Relaxed surfaces of Ti8Al4CN3 (P-3m1)

Miller indices refer to the conventional cell with roughly a = 3.0 Å, c = 27.3 Å. A slab's termination, or an adsorbate's site, needn't be the most stable one. Unless it was free, the lattice is the bulk crystal's, which may come from another functional.

A (0001) slab (4 Al, 1 C, 3 N and 8 Ti atoms), relaxed in r2SCAN with the first 10 atoms held:
16
Lattice="2.9974 0 0 -1.4987 2.5958 0 0 0 39.6715" pbc="T T F"
Al 1.499 0.865 11.967
Ti 0 1.731 14.211
N 0 0 15.363
Ti 1.499 0.865 16.525
Al 0 1.731 18.758
Ti 1.499 0.865 20.987
N 0 0 22.144
Ti 0 1.731 23.302
Al 1.499 0.865 25.531
Ti 0 1.731 27.764
Ti 1.499 0.865 7.357
C 0 0 8.5
Ti 0 1.731 9.686
N 0 0 28.917
Ti 1.499 0.865 30.092
Al 0 1.731 32.308

A (10-10) slab (16 Al, 4 C, 12 N and 32 Ti atoms), relaxed in r2SCAN:
64
Lattice="2.9974 0 0 0 27.2566 0 0 0 25.9485" pbc="T T F"
Al 1.499 10.226 7.613
Al 1.499 23.75 7.599
Ti 0 26.075 8.255
Ti 0 7.983 8.403
Ti 0 12.471 8.393
Ti 0 21.528 8.372
C 1.499 0.053 8.929
N 1.499 6.77 9.048
N 1.499 13.686 9.035
N 1.499 20.323 9.031
Ti 0 1.145 9.891
Ti 0 5.722 9.986
Ti 0 14.741 9.968
Ti 0 19.278 9.968
Al 0 23.826 10.006
Al 0 10.228 10.052
Ti 1.499 12.449 10.84
Al 1.499 17.013 10.84
Ti 1.499 21.597 10.811
Ti 1.499 26.091 10.764
Al 1.499 3.456 10.865
Ti 1.499 8.011 10.854
C 0 0.011 11.647
N 0 6.82 11.701
N 0 13.639 11.683
N 0 20.408 11.666
Ti 1.499 1.145 12.532
Ti 1.499 19.263 12.55
Al 1.499 23.835 12.54
Ti 1.499 5.68 12.585
Al 1.499 10.234 12.572
Ti 1.499 14.78 12.562
Al 0 3.421 13.409
Ti 0 7.994 13.399
Ti 0 12.477 13.387
Al 0 17.023 13.377
Ti 0 21.576 13.364
Ti 0 26.112 13.417
N 1.499 20.437 14.247
N 1.499 6.848 14.282
N 1.499 13.618 14.266
C 1.499 27.246 14.301
Ti 0 5.66 15.137
Al 0 10.243 15.109
Ti 0 14.808 15.109
Ti 0 19.246 15.094
Al 0 23.801 15.084
Ti 0 1.165 15.184
Al 1.499 3.43 15.943
Al 1.499 17.029 15.896
Ti 1.499 7.978 15.98
Ti 1.499 12.515 15.98
Ti 1.499 21.534 15.962
Ti 1.499 26.112 16.058
N 0 6.934 16.917
N 0 13.57 16.914
N 0 20.486 16.901
C 0 27.204 17.02
Ti 1.499 19.274 17.545
Ti 1.499 5.729 17.576
Ti 1.499 14.786 17.555
Ti 1.499 1.181 17.694
Al 0 3.506 18.35
Al 0 17.031 18.336

A (10-11) slab (16 Al, 4 C, 12 N and 32 Ti atoms), relaxed in r2SCAN with the first 28 atoms held:
64
Lattice="2.9974 0 0 1.4987 27.38 0 0 0 26.7602" pbc="T T F"
Ti 2.997 11.758 11.227
Al 1.499 23.124 11.44
N 1.499 6.078 11.555
Al 2.997 16.282 11.658
Ti 2.997 0.341 11.878
Ti 2.997 20.808 12.089
N 1.499 12.829 12.198
Ti 2.997 4.849 12.307
Ti 2.997 25.317 12.518
Al 2.997 9.375 12.738
N 1.499 19.579 12.841
Al 1.499 2.533 12.956
Ti 2.997 13.899 13.169
Ti 1.499 7.071 13.388
C 1.499 26.396 13.49
Ti 2.997 18.34 13.592
Ti 1.499 11.512 13.811
Al 2.997 22.878 14.024
N 2.997 5.832 14.139
Al 1.499 16.036 14.242
Ti 1.499 0.094 14.462
Ti 1.499 20.562 14.673
N 2.997 12.583 14.782
Ti 1.499 4.603 14.891
Ti 1.499 25.071 15.102
Al 1.499 9.129 15.323
N 2.997 19.333 15.425
Al 2.997 2.287 15.54
Ti 2.997 25.777 7.514
Al 2.997 9.847 7.803
C 1.499 26.961 8.152
Ti 1.499 7.542 8.385
Ti 1.499 12.006 8.796
N 2.997 6.273 8.909
Al 2.997 23.277 8.963
Ti 1.499 0.574 9.235
N 2.997 13.153 9.554
Ti 1.499 21.014 9.636
Ti 1.499 5.14 9.742
Ti 1.499 25.56 9.886
Al 1.499 9.618 10.232
N 2.997 19.748 10.185
Al 2.997 2.788 10.409
Ti 1.499 14.108 10.59
Ti 2.997 7.334 10.829
C 2.997 26.665 10.886
Ti 1.499 18.621 11.016
Ti 1.499 13.674 15.731
Ti 2.997 6.806 15.952
Ti 1.499 18.081 16.154
C 2.997 26.152 16.159
Ti 2.997 11.309 16.385
Al 1.499 22.558 16.497
Al 2.997 15.799 16.746
N 1.499 5.681 16.789
Ti 1.499 27.246 16.998
Ti 2.997 20.265 17.243
Ti 2.997 4.423 17.337
N 1.499 12.272 17.413
Al 1.499 2.13 17.922
N 1.499 19.136 18.08
Ti 2.997 13.416 18.173
Ti 2.997 17.867 18.597
Al 1.499 15.565 19.18

A (01-11) slab (16 Al, 4 C, 12 N and 32 Ti atoms), relaxed in r2SCAN with the first 28 atoms held:
64
Lattice="2.9974 0 0 -1.4987 27.38 0 0 0 26.7534" pbc="T T F"
Al 0 10.524 11.22
C 1.499 0.246 11.33
Al 1.499 17.348 11.439
Ti 0 5.998 11.651
Ti 1.499 12.825 11.87
N 0 20.81 11.979
Ti 0 1.489 12.08
Ti 1.499 8.383 12.293
Al 1.499 24.272 12.518
N 0 14.059 12.622
Al 1.499 3.846 12.725
Ti 1.499 19.735 12.95
Ti 0 26.629 13.163
N 0 7.308 13.265
Ti 1.499 15.294 13.373
Ti 0 22.121 13.592
Al 1.499 10.77 13.804
C 0 0.492 13.914
Al 0 17.594 14.023
Ti 1.499 6.244 14.235
Ti 0 13.071 14.454
N 1.499 21.056 14.563
Ti 1.499 1.735 14.665
Ti 0 8.629 14.877
Al 0 24.518 15.102
N 1.499 14.305 15.206
Al 0 4.092 15.309
Ti 0 19.981 15.534
Al 1.499 23.742 7.605
Ti 0 26.114 8.041
C 0 0.022 8.602
Ti 0 21.611 8.591
Al 1.499 10.3 8.823
Ti 0 12.619 9.422
N 1.499 20.475 9.361
Ti 1.499 1.197 9.456
Ti 0 8.132 9.851
N 1.499 13.883 9.962
Al 0 24.047 9.997
Al 0 3.541 10.253
Ti 0 19.521 10.387
Ti 1.499 26.378 10.548
N 1.499 7.034 10.642
Ti 0 15.015 10.801
Ti 1.499 21.902 11.02
N 1.499 7.574 15.834
Ti 1.499 26.915 15.781
Ti 0 15.558 15.933
Ti 1.499 22.332 16.171
Al 0 11.026 16.354
Al 1.499 17.843 16.53
C 1.499 0.709 16.629
Ti 0 6.487 16.814
Ti 1.499 13.362 17.019
Ti 0 1.992 17.194
N 0 21.38 17.208
Ti 1.499 8.859 17.447
Al 1.499 4.283 17.785
N 0 14.497 17.85
Ti 1.499 20.231 17.965
Ti 1.499 15.766 18.377
N 0 7.907 18.488
Al 0 18.071 18.958
Ti 1.499 6.767 19.139

A (10-12) slab (20 Al, 5 C, 15 N and 40 Ti atoms), relaxed in r2SCAN:
80
Lattice="2.9974 0 0 0 27.7466 0 0 0 29.5671" pbc="T T F"
Al 1.499 9.865 7.598
Ti 0 7.52 7.963
N 1.499 6.204 8.358
Ti 1.499 25.575 8.723
Ti 0 11.91 8.798
Ti 0 5.006 9.087
C 0 26.678 9.455
Al 1.499 2.65 9.59
N 1.499 12.987 9.657
Al 0 9.403 10.006
Al 1.499 23.055 10.028
Ti 1.499 7.071 10.37
Ti 0 20.781 10.487
Ti 1.499 27.671 10.573
Ti 0 13.841 10.771
N 1.499 19.47 10.909
N 0 5.756 10.992
Ti 0 25.23 11.115
Ti 1.499 11.436 11.197
Ti 1.499 4.478 11.639
Ti 0 18.274 11.628
Al 0 2.058 11.953
Al 1.499 15.892 12.069
C 1.499 26.271 12.17
N 0 12.434 12.255
Al 1.499 8.928 12.47
Al 0 22.725 12.507
Ti 0 6.58 12.889
Ti 1.499 20.372 12.9
Ti 0 27.253 13.216
Ti 1.499 13.391 13.325
N 1.499 5.268 13.524
N 0 19.062 13.521
Ti 0 10.961 13.712
Ti 1.499 24.825 13.714
Ti 0 3.959 14.146
Ti 1.499 17.773 14.157
Al 1.499 1.589 14.554
Al 0 15.422 14.563
N 1.499 11.931 14.784
C 0 25.804 14.784
Al 0 8.439 15.004
Al 1.499 22.272 15.014
Ti 1.499 6.088 15.41
Ti 0 19.902 15.421
Ti 0 12.9 15.855
Ti 1.499 26.782 15.854
N 0 4.799 16.046
N 1.499 18.593 16.043
Ti 1.499 10.47 16.242
Ti 0 24.355 16.351
Ti 1.499 3.489 16.667
Ti 0 17.281 16.678
Al 0 1.136 17.06
Al 1.499 14.933 17.097
N 0 11.427 17.312
C 1.499 25.337 17.397
Al 1.499 7.969 17.498
Al 0 21.803 17.615
Ti 0 5.587 17.939
Ti 1.499 19.383 17.928
Ti 1.499 12.426 18.37
Ti 0 26.378 18.452
N 0 18.105 18.575
N 1.499 4.391 18.658
Ti 0 10.02 18.796
Ti 1.499 23.937 18.994
Ti 0 3.08 19.08
Ti 1.499 16.79 19.197
Al 1.499 0.806 19.539
Al 0 14.458 19.561
N 1.499 10.874 19.91
Al 1.499 21.211 19.977
C 0 24.93 20.112
Ti 0 18.855 20.48
Ti 0 11.951 20.77
Ti 1.499 26.033 20.845
N 1.499 17.657 21.209
Ti 0 16.341 21.604
Al 1.499 13.996 21.97

A (01-12) slab (20 Al, 5 C, 15 N and 40 Ti atoms), relaxed in r2SCAN:
80
Lattice="2.9974 0 0 0 27.7466 0 0 0 29.5685" pbc="T T F"
Ti 0 21.48 7.678
N 1.499 20.417 8.446
Al 1.499 10.371 8.806
Al 0 24.063 8.775
Ti 1.499 26.388 9.09
Ti 0 12.701 9.201
C 0 27.726 9.516
N 1.499 14.012 9.621
Ti 0 19.585 9.582
Ti 0 8.316 9.97
Ti 1.499 21.989 9.979
Ti 1.499 1.226 10.248
Ti 0 15.202 10.361
Al 0 3.637 10.818
N 1.499 7.258 10.828
Al 1.499 17.563 10.866
N 0 21.012 11.066
Al 0 10.778 11.228
Al 1.499 24.505 11.23
Ti 1.499 13.103 11.611
Ti 0 26.885 11.551
Ti 0 6.297 11.874
Ti 1.499 20.059 12.138
C 1.499 0.446 12.197
N 0 14.413 12.246
Ti 1.499 8.724 12.399
Ti 0 22.487 12.524
Ti 0 1.732 12.842
Ti 1.499 15.689 12.906
Al 1.499 4.192 13.202
N 0 7.677 13.424
Al 0 18.026 13.363
N 1.499 21.533 13.598
Al 1.499 11.206 13.695
Al 0 25.011 13.761
Ti 0 13.556 14.128
Ti 1.499 27.405 14.151
Ti 1.499 6.703 14.481
Ti 0 20.546 14.657
C 0 0.971 14.784
N 1.499 14.845 14.784
Ti 0 9.143 14.911
Ti 1.499 22.986 15.088
Ti 1.499 2.285 15.418
Ti 0 16.133 15.441
Al 0 4.678 15.808
Al 1.499 18.484 15.873
N 1.499 8.156 15.97
N 0 22.012 16.144
Al 0 11.664 16.205
Al 1.499 25.497 16.367
Ti 0 0.211 16.726
Ti 1.499 14.001 16.663
Ti 0 7.202 17.044
Ti 1.499 20.966 17.17
N 0 15.277 17.322
C 1.499 1.497 17.372
Ti 1.499 9.631 17.431
Ti 0 23.392 17.694
Ti 0 2.804 18.018
Ti 1.499 16.586 17.957
Al 1.499 5.185 18.339
Al 0 18.911 18.34
N 0 8.677 18.503
Al 1.499 12.126 18.703
N 1.499 22.431 18.74
Al 0 26.052 18.751
Ti 0 14.487 19.208
Ti 1.499 0.717 19.32
Ti 1.499 7.7 19.589
Ti 0 21.374 19.599
N 1.499 15.678 19.948
Ti 0 10.105 19.986
C 0 1.963 20.053
Ti 0 16.988 20.368
Ti 1.499 3.302 20.479
Al 0 5.626 20.794
Al 1.499 19.318 20.762
N 1.499 9.272 21.122
Ti 0 8.209 21.891
